Relaxed crystal structures

ZrAu2Cd (Fm-3m), relaxed in r2SCAN:
{"group": "Fm-3m", "cell": {"a": 6.726}, "sites": [["Au", "8c", 0.25, 0.25, 0.25], ["Zr", "4a", 0, 0, 0], ["Cd", "4b", 0.5, 0.5, 0.5]]}

Au2ZrIn (Fm-3m), relaxed in PBEsol:
{"group": "Fm-3m", "cell": {"a": 6.718}, "sites": [["Au", "8c", 0.25, 0.25, 0.25], ["Zr", "4a", 0, 0, 0], ["In", "4b", 0.5, 0.5, 0.5]]}

Zr2Au3Al4 (Cmce), relaxed in r2SCAN:
{"group": "Cmce", "cell": {"a": 5.628, "b": 15.086, "c": 7.443}, "sites": [["Zr", "8f", 0, 0.0942, 0.3964], ["Au", "4a", 0, 0, 0], ["Au", "8e", 0.25, 0.261, 0.25], ["Al", "8e", 0.25, 0.4326, 0.25], ["Al", "8f", 0, 0.1731, 0.0183]]}

Zr2Au3Al4 (P21/c), no spin, relaxed in r2SCAN:
{"group": "P2_1/c", "cell": {"a": 7.958, "b": 7.399, "c": 5.633, "beta": 108.29}, "sites": [["Zr", "4e", 0.1861, 0.3945, 0.0818], ["Au", "2a", 0, 0, 0], ["Au", "4e", 0.5217, 0.2207, 0.5006], ["Al", "4e", 0.8637, 0.2495, 0.6898], ["Al", "4e", 0.3475, 0.0173, 0.1397]]}

CaZrAu2Ga2 (P-6m2), relaxed in r2SCAN:
{"group": "P-6m2", "cell": {"a": 4.45, "c": 7.077}, "sites": [["Ca", "1a", 0, 0, 0], ["Zr", "1b", 0, 0, 0.5], ["Au", "2h", "1/3", "2/3", 0.2783], ["Ga", "2i", "2/3", "1/3", 0.3024]]}

ScZrAu4 (P4/mmm), relaxed in r2SCAN:
{"group": "P4/mmm", "cell": {"a": 3.564, "c": 8.74}, "sites": [["Zr", "1a", 0, 0, 0], ["Sc", "1d", 0.5, 0.5, 0.5], ["Au", "2g", 0, 0, 0.3362], ["Au", "2h", 0.5, 0.5, 0.1669]]}

ZrNiAu (I4mm), relaxed in r2SCAN:
{"group": "I4mm", "cell": {"a": 3.406, "c": 8.555}, "sites": [["Zr", "2a", 0, 0, 0], ["Ni", "2a", 0, 0, 0.3484], ["Au", "2a", 0, 0, 0.6776]]}

ZrNiAu (Pnma), relaxed in r2SCAN:
{"group": "Pnma", "cell": {"a": 6.568, "b": 3.669, "c": 8.237}, "sites": [["Zr", "4c", 0.0465, 0.25, 0.6875], ["Au", "4c", 0.1495, 0.25, 0.0642], ["Ni", "4c", 0.7371, 0.25, 0.1341]]}

ZrCuAu (I4mm), relaxed in r2SCAN:
{"group": "I4mm", "cell": {"a": 3.436, "c": 8.692}, "sites": [["Zr", "2a", 0, 0, 0], ["Cu", "2a", 0, 0, 0.3315], ["Au", "2a", 0, 0, 0.6783]]}
